Relaxed structures: Ta3Tl on amorphous Al2O3

The learned potential PET-MAD made the oxide and the electrode by melting and quenching. DFT then relaxed the atoms toward forces of 0.1 eV/Å.

A periodic stack of oxide and electrode (Al58O87Ta44Tl14), relaxed in r2SCAN:
203
Lattice="10.5 0 0 0 10.5 0 0 0 27.5126" pbc="T T T"
Al 6.412 7.552 0.115
O 7.893 8.589 0.062
Al 10.299 3.354 0.265
O 2.236 5.918 0.312
Al 7.647 1.752 0.362
Al 0.609 6.359 0.55
O 7.218 6.031 0.715
O 4.762 1.688 0.912
O 9.371 1.902 0.921
O 1.574 3.198 0.883
O 6.951 3.298 0.908
O 4.478 4.593 1.008
O 10.235 4.944 1.224
O 2.693 9.525 1.16
Al 5.309 10.443 1.246
O 7.066 0.336 1.25
Al 10.265 0.4 1.425
Al 5.345 3.175 1.652
Al 3.138 5.505 1.714
O 5.895 8.491 1.671
O 0.622 7.569 1.885
Al 7.676 9.316 2.105
O 1.19 1.038 2.171
Al 2.166 8.293 2.273
O 3.456 7.13 2.45
O 9.461 9.631 2.356
Al 7.434 6.024 2.474
Al 2.769 0.286 2.644
Al 1.729 2.827 2.609
O 8.106 7.619 2.77
O 4.55 10.342 2.865
O 8.211 4.517 2.98
Al 9.958 4.679 2.952
O 2.413 4.626 3.072
Al 5.048 7.59 3.064
Al 9.818 7.905 3.137
O 5.849 6.015 3.215
O 3.093 1.94 3.317
O 5.75 3.306 3.358
O 0.234 3.231 3.539
O 2.005 9.434 3.635
O 10 6.167 3.777
O 7.171 10.188 3.824
Al 7.384 3.396 4.059
Al 5.229 4.784 4.516
Al 5.451 10.163 4.46
O 8.461 2.191 4.61
O 5.194 8.415 4.609
O 10.162 0.477 4.815
Al 2.65 5.071 4.856
O 10.35 8.257 4.857
Al 8.321 0.434 5.011
Al 10.426 2.263 5.043
O 4.057 6.166 5.006
Al 0.854 9.689 4.999
Al 3.364 2.103 5.064
O 3.87 3.772 5.157
O 6.785 4.455 5.328
O 4.221 0.582 5.485
Al 10.32 6.545 5.492
O 1.699 2.192 5.625
O 1.248 5.586 5.67
Al 4.782 7.428 6.075
O 1.741 9.896 6.457
O 10.14 3.096 6.636
O 9.028 5.99 6.586
Al 7.392 5.175 6.827
O 6.102 6.524 6.848
Al 3.451 10.334 7.028
O 4.013 8.61 7.114
Tl 7.005 10.076 7.357
Ta 1.426 2.491 7.735
Ta 9.098 1.733 7.881
Ta 10.22 4.653 8.178
Tl 2.581 5.841 8.186
Tl 4.45 3.106 8.259
Ta 0.84 10.399 8.261
Ta 5.441 5.857 8.742
Ta 8.502 6.918 8.84
Ta 3.448 8.56 9.2
Ta 7.647 3.871 9.326
Ta 8.981 9.82 9.486
Ta 2.936 0.986 9.646
Ta 0.695 7.423 9.691
Ta 7.028 1.288 9.84
Ta 6.276 8.577 10.122
Ta 10.161 2.14 10.426
Ta 1.974 4.065 10.428
Ta 9.652 5.192 10.825
Ta 4.949 3.454 11.144
Ta 6.965 5.882 11.054
Ta 0.755 9.903 11.14
Ta 4.115 6.411 11.202
Ta 8.958 7.964 11.598
Tl 5.11 0.411 11.82
Ta 3.146 8.91 11.932
Ta 7.986 0.128 12.17
Ta 2.363 1.774 12.244
Ta 1.233 6.582 12.29
Ta 7.864 3.127 12.464
Ta 0.294 3.811 12.796
Ta 6.194 7.966 12.809
Ta 3.043 4.448 13.079
Ta 5.703 5.154 13.331
Ta 10.206 1.129 13.451
Ta 8.629 5.939 13.596
Ta 0.411 8.805 13.595
Ta 4.981 2.425 13.942
Ta 3.618 7.141 14.058
Ta 8.348 8.873 14.561
Tl 2.735 10.372 14.66
Ta 5.593 9.721 14.809
Ta 7.649 1.241 14.884
Ta 1.855 2.676 14.899
Ta 1.154 5.507 15.005
Ta 9.516 3.393 15.167
Ta 6.99 3.985 15.402
Ta 6.339 6.936 15.417
Ta 4.13 4.737 15.648
Tl 10.226 0.498 16.39
Tl 0.993 8.09 16.517
Tl 8.953 6.074 16.604
Tl 5.424 1.765 16.856
Tl 4.038 7.489 17.157
Tl 7.243 9.405 17.395
Tl 2.542 2.766 17.712
Tl 5.976 5.083 18.256
Tl 2.669 10.136 18.463
O 2.728 3.745 20.119
O 3.968 8.561 20.593
O 7.512 4.877 20.941
O 7.077 10.01 20.944
Al 2.796 5.196 21.041
O 9.67 8.066 21.026
Al 1.95 2.528 21.064
Al 9.033 4.131 21.139
O 6.513 7.559 21.106
O 8.539 2.364 21.191
O 0.29 3.35 21.17
O 1.869 6.741 21.226
Al 5.491 9.074 21.192
Al 8.046 8.462 21.312
O 1.03 1.007 21.481
Al 6.191 5.838 21.466
O 4.441 5.482 21.613
Al 7.522 1.032 21.751
Al 0.196 7.015 21.904
Al 3.075 7.939 21.936
Al 10.045 1.802 22.046
O 9.94 5.414 22.113
O 3.189 1.754 22.393
O 8.995 0.427 22.665
O 2.275 4.573 22.737
O 2.064 9.158 22.715
O 4.981 9.786 22.691
Al 2.055 0.407 22.783
O 6.426 1.637 22.979
Al 0.546 4.352 23.067
O 7.971 8.377 23.116
Al 4.705 1.997 23.306
O 6.425 5.853 23.345
Al 3.817 5.256 23.447
O 3.627 7.112 23.419
O 10.431 2.743 23.515
O 4.902 3.724 23.684
O 0.443 7.34 23.729
Al 8.7 9.757 23.936
Al 7.028 7.302 24.157
O 1.204 0.233 24.35
O 7.869 3.34 24.345
Al 6.454 4.358 24.309
Al 1.264 8.86 24.331
Al 5.549 9.918 24.297
O 10.453 4.873 24.714
O 7.226 10.33 24.686
O 4.644 0.942 24.783
Al 7.485 1.606 24.771
O 5.628 8.208 24.84
Al 9.944 6.51 25.015
Al 9.605 3.26 25.074
O 9.897 9.179 25.077
O 3.675 5.565 25.223
Al 4.026 7.35 25.239
O 8.226 6.732 25.259
O 9.181 1.408 25.386
O 2.644 8.598 25.623
Al 0.348 0.797 25.849
O 6.15 4.654 26.045
O 0.601 2.678 26.209
O 6.655 1.775 26.364
O 3.837 3.092 26.413
Al 4.865 1.53 26.517
O 2.19 0.818 26.668
O 8.944 3.909 26.719
Al 4.46 4.964 26.679
O 10.378 7.165 26.69
Al 9.441 8.721 26.762
Al 2.257 2.555 26.904
O 4.904 6.917 26.919
Al 2.987 9.784 26.945
O 4.721 10.175 27.051
Al 7.42 4.572 27.253
O 10.376 10.173 27.306

A periodic stack of oxide and electrode (Al58O87Ta44Tl14), relaxed in r2SCAN:
203
Lattice="10.5 0 0 0 10.5 0 0 0 27.7489" pbc="T T T"
Al 2.864 6.079 0.235
Al 0.428 0.439 0.29
O 6.207 3.523 0.251
O 8.959 4.735 0.366
O 3.502 4.321 0.521
O 6.257 5.999 0.487
Al 5.798 1.859 0.6
O 4.057 1.515 0.729
O 1.109 6.045 0.947
Al 2.838 2.768 0.966
Al 3.641 10.287 1.038
Al 7.302 4.704 1.088
Al 1.103 7.968 1.127
O 1.882 9.993 1.055
Al 5.691 7.634 1.206
O 9.817 8.358 1.255
Al 10.155 5.322 1.553
O 4.031 6.84 1.552
O 10.275 1.148 1.845
O 5.035 9.522 1.79
O 6.292 1.486 2.23
O 9.018 6.294 2.489
O 6.7 7.647 2.642
O 8.117 9.804 2.55
O 2.363 2.494 2.663
O 0.239 4.136 2.692
O 1.875 7.815 2.738
Al 0.584 2.413 2.803
O 7.42 4.209 2.757
Al 8.54 8.049 2.805
Al 6.386 10.255 2.798
Al 3.302 6.692 3.191
Al 9.31 0.476 3.329
Al 6.703 2.768 3.584
O 2.69 5.1 3.695
Al 8.111 5.558 3.899
O 7.96 1.493 4.033
O 4.927 3.054 4.096
O 10.493 1.604 4.227
Al 3.095 3.304 4.173
Al 1.062 8.39 4.16
O 10.181 9.491 4.219
Al 0.837 5.019 4.315
O 6.016 9.599 4.378
O 4.264 7.444 4.536
O 8.284 7.491 4.535
Al 6.18 7.699 4.461
O 6.446 5.877 4.667
O 9.53 4.95 4.813
O 0.927 6.781 4.919
O 2.252 9.305 5.049
O 1.463 3.526 5.149
O 7.166 3.397 5.355
O 3.384 1.832 5.571
Al 7.97 1.789 5.844
Al 0.431 2.216 5.81
Al 5.039 2.545 5.891
Al 3.421 8.212 5.936
Al 2.737 0.262 5.986
Al 6.43 4.857 6.105
Al 5.976 9.947 6.14
Al 10.096 9.893 6.082
O 6.195 1.222 6.244
O 8.635 0.219 6.3
Al 8.23 7.469 6.332
O 6.621 8.248 6.36
O 0.995 0.602 6.463
O 4.19 9.747 6.5
O 9.439 2.83 6.572
Al 9.354 4.634 6.559
O 9.899 8.193 6.736
O 5.078 4.039 6.793
Al 0.807 6.924 6.766
O 7.901 5.704 6.851
O 2.402 7.487 7.111
O 0.16 5.443 7.308
Tl 6.561 0.178 9.38
Tl 3.087 10.059 9.625
Tl 4.155 2.812 9.893
Tl 5.431 7.71 10.007
Tl 0.571 1.881 10.183
Tl 1.514 4.73 10.386
Ta 2.396 7.409 10.866
Tl 8.912 4.363 11.114
Ta 0.197 9.575 11.236
Ta 8.442 1.506 11.519
Ta 10.228 6.945 11.459
Ta 7.854 9.389 11.882
Ta 6.165 4.078 12.1
Ta 7.27 6.673 12.09
Ta 5.7 1.389 12.185
Tl 2.684 1.039 12.543
Ta 4.937 9.21 12.544
Ta 4.329 6.515 12.673
Ta 3.449 3.834 12.811
Ta 2.085 8.705 13.133
Ta 0.525 3.302 13.33
Ta 10.272 0.6 13.379
Ta 1.443 6.018 13.417
Ta 9.666 8.325 13.828
Ta 8.099 2.974 13.926
Ta 9.024 5.695 14.05
Ta 7.37 0.283 14.169
Ta 6.682 8.033 14.457
Ta 5.995 5.346 14.6
Ta 5.196 2.698 14.721
Ta 4.425 0.02 14.919
Ta 3.753 7.742 15.227
Ta 2.188 2.352 15.32
Ta 3.139 5.013 15.351
Tl 1.618 9.952 15.723
Ta 9.635 1.908 15.846
Ta 0.783 7.2 15.913
Ta 0.168 4.394 16.003
Ta 9.111 9.668 16.148
Ta 8.458 6.901 16.49
Ta 6.795 1.558 16.616
Ta 7.758 4.175 16.573
Ta 6.124 9.379 16.821
Ta 5.594 6.696 17.043
Ta 4.937 3.967 17.265
Ta 4.048 1.313 17.477
Ta 0.824 1.244 17.737
Tl 2.882 6.345 18.001
Ta 3.414 9.142 18.099
Ta 8.472 0.554 18.434
Tl 2.219 3.559 18.462
Ta 0.383 9.162 18.517
Tl 10.326 6.017 18.74
Ta 9.471 3.021 18.924
Tl 7.935 8.338 18.962
Ta 5.757 0.009 19.193
Tl 7.21 5.388 19.152
Ta 6.346 2.575 19.263
O 3.468 8.749 20.207
Al 10.102 0.751 20.527
O 0.768 9.772 20.486
O 10.308 2.622 20.793
O 5.829 3.164 21.217
O 1.542 5.057 21.318
Al 4.483 7.636 21.255
O 6.178 7.882 21.268
Al 5.918 4.961 21.411
O 4.325 5.814 21.414
Al 2.173 9.186 21.455
Al 0.293 6.336 21.608
O 9.283 7.427 21.915
O 9.257 0.241 22.018
Al 0.497 3.545 22.189
Al 7.475 7.273 22.238
O 1.415 7.679 22.179
Al 3.038 4.805 22.28
O 6.743 0.838 22.604
Al 9.374 9.085 22.641
O 2.156 3.206 22.73
O 3.756 8.493 22.663
O 2.155 10.49 22.718
Al 5.715 2.325 22.831
O 6.877 5.676 22.85
O 10.258 5.067 22.935
Al 8.418 1.588 23.231
O 4.49 3.807 23.333
O 7.755 8.678 23.324
O 10.167 2.152 23.35
O 4.341 1.225 23.572
O 7.28 3.028 23.61
Al 0.777 0.71 23.66
Al 3.76 9.963 23.747
O 3.011 5.872 23.799
Al 2.275 7.492 23.772
Al 6.843 10.07 23.827
Al 3.169 2.488 23.967
O 10.425 9.624 23.978
Al 7.153 4.649 24.326
Al 10.337 5.55 24.612
O 8.064 0.519 24.729
O 0.692 7.11 24.752
O 2.756 8.877 24.845
O 5.454 9.655 24.814
O 1.777 1.551 24.86
Al 4.062 4.952 24.939
O 8.647 5.159 25.176
O 3.14 3.494 25.484
O 5.802 4.735 25.491
Al 10.465 8.648 25.455
O 0.444 4.301 25.833
Al 1.557 2.895 26.022
O 9.094 8.051 26.249
Al 8.143 1.027 26.416
O 8.839 2.538 26.445
Al 9.271 4.132 26.497
O 3.908 5.934 26.495
O 0.863 9.833 26.513
Al 2.488 9.127 26.551
Al 5.697 9.729 26.596
O 6.441 0.822 27.03
O 4.024 9.742 27.116
Al 5.186 4.889 27.276
O 9.118 0.041 27.49
O 2.186 7.712 27.476
O 6.718 8.653 27.642
O 1.44 2.172 27.657
Al 8.606 8.838 27.686

A periodic stack of oxide and electrode (Al58O87Ta44Tl14), relaxed in r2SCAN:
203
Lattice="10.5 0 0 0 10.5 0 0 0 27.8832" pbc="T T T"
O 4.845 2.075 0.123
O 4.065 4.991 0.124
O 10.32 7.005 0.305
O 6.966 3.807 0.355
O 6.129 9.965 0.354
Al 5.276 3.761 0.613
Al 5.933 8.276 0.596
O 0.513 1.166 0.659
Al 0.743 2.971 0.796
O 7.631 7.721 0.996
Al 5.888 0.944 1.138
Al 2.576 4.869 1.105
O 0.618 9.151 1.344
Al 8.086 3.197 1.517
O 4.504 8.008 1.528
O 7.564 1.452 1.741
O 2.337 3.186 1.683
O 9.843 3.521 1.738
O 1.813 6.157 2.029
Al 0.432 7.403 2.068
Al 0.977 0.196 2.178
O 4.928 3.736 2.401
O 4.886 1.087 2.611
O 9.401 6.526 2.725
Al 3.503 2.414 2.825
O 6.239 6.452 2.846
Al 7.804 7.354 2.83
O 2.478 0.649 2.887
O 7.805 4.195 2.94
Al 8.239 0.334 2.958
O 10.023 0.342 3.139
Al 4.723 7.382 3.109
O 7.668 9.157 3.221
Al 6.146 4.726 3.297
Al 9.519 4.792 3.365
Al 3.979 10.415 3.578
O 3.8 6.072 3.842
O 1.051 7.781 3.796
Al 1.994 6.174 3.873
O 0.682 4.923 4.111
O 4.547 8.839 4.14
O 2.954 3.021 4.437
O 8.039 0.911 4.59
O 7.723 7.218 4.829
Al 10.031 0.472 4.96
O 6.215 4.755 5.023
O 3.961 0.691 5.132
O 10.488 2.151 5.146
Al 7.726 8.955 5.055
O 9.001 4.678 5.215
Al 0.359 8.417 5.376
O 9.357 9.392 5.441
O 1.142 10.08 5.513
Al 1.508 2.932 5.595
Al 7.601 5.721 5.739
Al 3.983 5.811 5.723
O 2.229 6.014 5.707
Al 4.014 2.404 5.845
Al 0.514 5.545 5.918
Al 4.875 8.805 6.044
O 6.495 9.786 6.046
Al 7.101 1.097 6.089
Al 9.423 3.2 6.225
O 5.054 7.086 6.172
Al 2.642 0.135 6.284
O 5.755 2.233 6.27
O 10.354 7.061 6.303
O 4.222 4.188 6.486
O 2.471 1.885 6.682
O 0.518 3.976 6.709
Al 5.989 3.971 6.697
O 8.327 2.061 6.896
O 3.556 9.386 6.987
O 7.274 4.979 7.288
Tl 0.024 1.807 9.368
Tl 3.817 5.17 9.538
Tl 3.234 1.709 9.745
Tl 10.342 7.362 9.655
Tl 7.407 6.166 9.934
Tl 4.951 8.102 10.055
Tl 6.069 3.202 10.406
Tl 8.732 9.698 10.688
Tl 2.165 9.295 10.861
Tl 5.819 0.153 11.273
Ta 1.954 6.379 11.555
Ta 1.179 3.572 11.829
Ta 8.589 2.837 11.965
Ta 0.189 0.711 12.241
Ta 9.659 5.41 12.205
Ta 3.705 4.235 12.464
Ta 6.595 5.201 12.679
Ta 2.79 1.159 12.83
Ta 7.513 7.943 12.799
Ta 4.434 6.92 13.041
Ta 10.265 8.193 13.124
Ta 5.431 2.162 13.348
Ta 8.223 0.621 13.542
Ta 2.403 8.694 13.778
Ta 5.492 9.428 14.046
Ta 10.38 2.926 14.114
Ta 1.586 5.696 14.17
Ta 7.642 3.594 14.465
Ta 9.056 6.171 14.731
Ta 0.568 0.087 14.914
Ta 2.566 3.052 14.867
Ta 4.808 4.559 14.997
Ta 6.466 6.761 15.185
Ta 3.637 0.342 15.404
Ta 8.311 9.142 15.4
Ta 3.663 7.299 15.84
Ta 6.254 1.143 15.867
Ta 0.527 7.734 15.888
Ta 8.921 1.633 16.216
Ta 10.479 4.638 16.726
Ta 1.156 1.961 16.986
Ta 7.815 4.515 16.99
Ta 5.677 8.752 16.975
Ta 2.56 5.182 17.245
Ta 3.848 2.484 17.34
Ta 2.404 9.485 17.277
Ta 8.643 7.314 17.432
Ta 10.182 9.867 17.677
Tl 5.397 5.565 17.827
Ta 7.653 10.265 18.109
Tl 6.528 2.472 18.643
Ta 1.062 7.265 18.645
Ta 4.823 0.073 18.692
Ta 3.766 7.62 18.771
Ta 9.61 2.365 18.852
Ta 1.46 3.809 19.12
Tl 9.289 5.344 19.424
Tl 1.904 0.711 19.538
O 8.889 2.27 20.764
O 3.888 7.354 20.834
O 1.123 7.367 20.921
O 5.164 9.994 20.911
O 1.952 4.523 21.093
Al 2.495 6.227 21.116
O 6.152 2.242 21.766
Al 4.245 8.787 21.812
Al 6.251 0.45 21.892
Al 9.683 1.173 21.936
Al 8.916 6.025 21.941
Al 1.157 8.787 21.908
O 7.939 0.021 21.978
Al 7.813 2.947 22.029
O 10.349 9.953 22.101
O 0.795 1.993 22.163
O 2.704 9.622 22.207
Al 2.222 0.857 22.277
O 3.308 2.311 22.321
Al 1.842 3.374 22.394
O 7.756 4.697 22.373
O 8.391 7.585 22.507
Al 8.779 9.213 22.748
Al 4.877 2.986 22.839
O 5.052 4.736 22.938
O 2.681 6.201 22.997
O 8.914 2.153 23.231
O 10.119 5.775 23.315
O 4.745 8.089 23.374
O 5.606 0.228 23.555
O 0.972 8.225 23.648
Al 4.421 6.247 23.731
Al 6.788 4.681 23.886
Al 1.163 6.488 23.85
O 6.707 2.923 24.092
O 1.526 0.6 24.194
O 1.771 3.599 24.187
O 9.256 9.7 24.476
O 4.445 2.699 24.618
O 6.159 6.176 24.559
Al 0.552 9.659 24.592
Al 5.022 9.368 24.76
Al 5.813 1.496 24.885
Al 8.519 2.557 24.915
Al 9.404 5.756 24.995
Al 1.149 2.112 25.092
O 8.348 4.406 25.053
Al 3.218 3.725 25.263
O 3.712 5.449 25.362
O 6.726 8.944 25.391
O 0.578 6.102 25.529
O 7.468 1.197 25.661
Al 6.782 7.226 25.746
O 4.713 0.382 25.796
O 10.071 2.185 25.757
O 3.933 8.297 25.806
Al 8.074 10.059 25.78
O 8.501 6.947 26.085
O 2.503 2.396 26.336
O 1.015 9.312 26.279
Al 4.073 6.484 26.801
Al 2.675 8.842 26.896
Al 3.668 1.136 26.985
Al 0.981 6.166 27.213
O 5.744 7.036 27.151
O 9.058 9.538 27.226
O 2.468 7.094 27.387
Al 8.863 7.773 27.655
Al 0.229 10.075 27.693
O 1.24 4.524 27.794
O 2.846 10.326 27.762

A periodic stack of oxide and electrode (Al58O87Ta44Tl14), relaxed in r2SCAN:
203
Lattice="10.5 0 0 0 10.5 0 0 0 28.515" pbc="T T T"
O 4.834 2.792 0.098
O 5.769 7.624 0.102
O 7.977 9.628 0.153
O 5.101 10.454 0.341
Al 3.955 1.333 0.436
Al 9.548 5.431 0.408
O 8.951 3.688 0.64
Al 6.407 3.353 0.683
Al 2.411 5.787 0.658
Al 4.307 8.622 0.675
Al 6.755 0.132 0.898
O 10.034 0.769 0.875
O 7.288 1.815 0.896
O 8.36 6.516 0.887
Al 9.702 9.52 0.915
O 1.182 9.31 1.138
O 0.63 5.397 1.199
Al 6.733 6.618 1.316
Al 1.375 0.983 1.411
O 3.399 7.108 1.435
O 5.935 4.949 1.493
Al 9.122 2.161 1.593
O 3.225 1.51 2.018
O 0.64 2.57 2.085
O 2.776 4.645 2.147
O 4.038 9.252 2.34
Al 1.075 4.246 2.505
Al 4.463 4.931 2.576
O 6.8 10.012 2.572
O 9.567 8.972 2.676
O 6.796 7.469 2.829
Al 0.893 9.163 2.93
O 1.131 0.373 3.153
O 8.464 2.118 3.187
Al 3.606 7.715 3.212
Al 3.892 2.113 3.536
Al 7.936 8.896 3.489
Al 5.233 9.863 3.471
O 4.937 3.571 3.596
O 4.543 6.265 3.685
O 1.861 7.926 3.793
O 5.285 1.051 3.946
Al 0.756 2.004 3.961
O 0.228 3.955 4.043
Al 7.15 1.512 4.156
O 2.451 2.559 4.457
Al 6.077 7.092 4.455
O 4.947 8.515 4.537
O 7.922 0.028 4.778
O 7.732 7.919 4.981
Al 5.558 3.989 5.285
O 0.129 1.228 5.405
O 6.869 2.754 5.436
O 1.889 5.453 5.421
O 6.399 5.596 5.444
Al 1.453 7.149 5.436
Al 0.024 4.787 5.64
O 10.207 6.642 5.596
Al 2.547 3.849 5.793
Al 9.187 0.332 5.919
Al 8.956 7.763 6.219
O 4.177 3.78 6.251
O 8.893 4.429 6.389
O 0.998 3.469 6.646
O 1.806 8.304 6.62
O 9.723 9.293 6.561
Al 7.538 5.53 6.836
Al 7.848 2.984 6.935
O 9.02 1.688 7.141
Al 0.356 1.894 7.108
O 8.045 7.033 7.557
Al 0.718 9.099 7.71
O 6.807 4.238 7.782
O 1.019 0.423 7.857
Tl 5.398 1.402 8.215
Tl 4.075 7.941 8.515
Tl 7.96 0.368 9.648
Ta 5.986 4.722 9.646
Ta 7.988 8.018 9.579
Tl 1.47 3.579 9.715
Ta 1.528 0.411 9.848
Ta 0.13 7.56 10.159
Tl 9.036 4.67 10.559
Ta 3.372 5.553 10.582
Ta 4.096 2.739 10.67
Ta 4.487 10.47 10.709
Ta 7.055 2.637 11.14
Ta 5.42 7.526 11.156
Ta 2.48 8.45 11.157
Ta 10.196 1.947 11.351
Ta 9.924 9.828 11.648
Ta 0.907 5.682 12.087
Ta 8.43 7.068 12.064
Ta 6.854 9.664 12.228
Ta 5.375 4.817 12.328
Ta 2.35 0.898 12.391
Ta 5.334 1.803 13.14
Ta 2.686 3.653 13.053
Ta 3.406 6.602 13.298
Ta 4.194 9.405 13.255
Ta 0.77 8.138 13.408
Ta 10.465 3.521 13.542
Ta 8.252 1.391 13.608
Ta 7.477 4.16 13.704
Ta 6.33 7.22 13.989
Ta 8.681 9.107 14.178
Ta 0.484 0.533 14.448
Ta 9.151 6.335 14.696
Ta 4.546 4.4 14.977
Ta 1.345 5.734 15.14
Ta 6.168 10.12 15.088
Ta 3.616 1.208 15.151
Ta 2.579 8.975 15.448
Ta 6.463 2.378 15.752
Ta 1.717 3.034 15.82
Ta 9.256 3.471 15.823
Ta 10.481 8.448 16.215
Ta 8.841 0.522 16.336
Tl 4.573 7.045 16.34
Ta 6.921 5.273 16.358
Ta 7.655 8.129 16.636
Ta 1.573 0.441 17.014
Ta 9.394 5.939 17.545
Tl 4.085 2.723 17.69
Tl 4.212 9.726 17.745
Ta 7.852 3.253 18.037
Tl 2.305 5.818 18.096
Tl 6.631 0.567 18.278
Tl 0.096 2.633 18.348
Tl 9.286 9.435 18.897
Tl 5.575 5.085 19.086
O 9.504 6.136 19.437
Tl 1.7 10.345 19.899
Al 10.122 3.723 20.849
Al 10.138 6.745 20.929
O 0.808 8.03 21.142
O 0.508 5.182 21.4
O 3.162 3.726 21.546
O 0.494 2.357 21.648
Al 4.859 4.57 21.902
O 8.909 0.179 21.959
O 6.529 5.574 22.019
O 8.79 7.389 21.978
O 8.697 3.372 22.089
O 2.404 0.606 22.154
Al 2.258 2.364 22.316
Al 9.507 1.709 22.397
Al 2.087 5.032 22.363
Al 9.043 9.095 22.581
Al 1.406 8.261 22.725
O 3.763 5.754 22.751
Al 7.397 4.312 22.917
Al 7.211 6.975 22.979
O 5.857 3.39 23.093
O 3.037 8.788 23.161
O 1.513 6.568 23.374
Al 3.445 0.129 23.498
O 5.559 7.666 23.53
O 1.654 3.665 23.578
O 0.102 9.123 23.599
O 5.225 0.13 23.675
Al 3.851 7.256 23.669
O 7.719 8.738 23.718
O 3.563 2.046 23.771
O 9.703 1.684 24.163
O 7.819 5.662 24.178
Al 6.116 9.226 24.232
Al 5.374 2.075 24.302
O 10.117 4.679 24.92
Al 0.923 5.853 24.859
Al 2.832 3.299 24.959
O 6.885 1.551 25.093
Al 0.004 2.972 25.114
Al 10.392 8.98 25.328
O 3.209 0.021 25.415
Al 8.499 1.134 25.41
O 3.297 7.48 25.412
O 10.295 7.184 25.453
O 2.327 5.012 25.553
Al 8.882 6.018 25.615
O 4.466 3.159 25.739
O 1.517 2.263 25.784
O 8.934 9.91 25.929
O 5.565 8.833 25.974
Al 3.79 9.03 26.124
O 9.242 2.428 26.438
Al 1.971 0.714 26.512
O 5.065 5.877 26.493
O 7.756 7.317 26.493
O 1.078 9.648 26.478
Al 3.195 6.098 26.641
Al 6.028 7.282 26.84
Al 4.902 4.099 27.191
O 9.224 5.186 27.179
Al 8.505 8.727 27.254
Al 8.462 3.623 27.415
O 6.743 3.925 27.535
O 1.849 6.802 27.721
O 3.25 8.919 27.79
O 3.436 4.896 27.995
Al 1.394 8.514 27.971
O 10.04 8.393 28.056
O 2.322 1.062 28.233
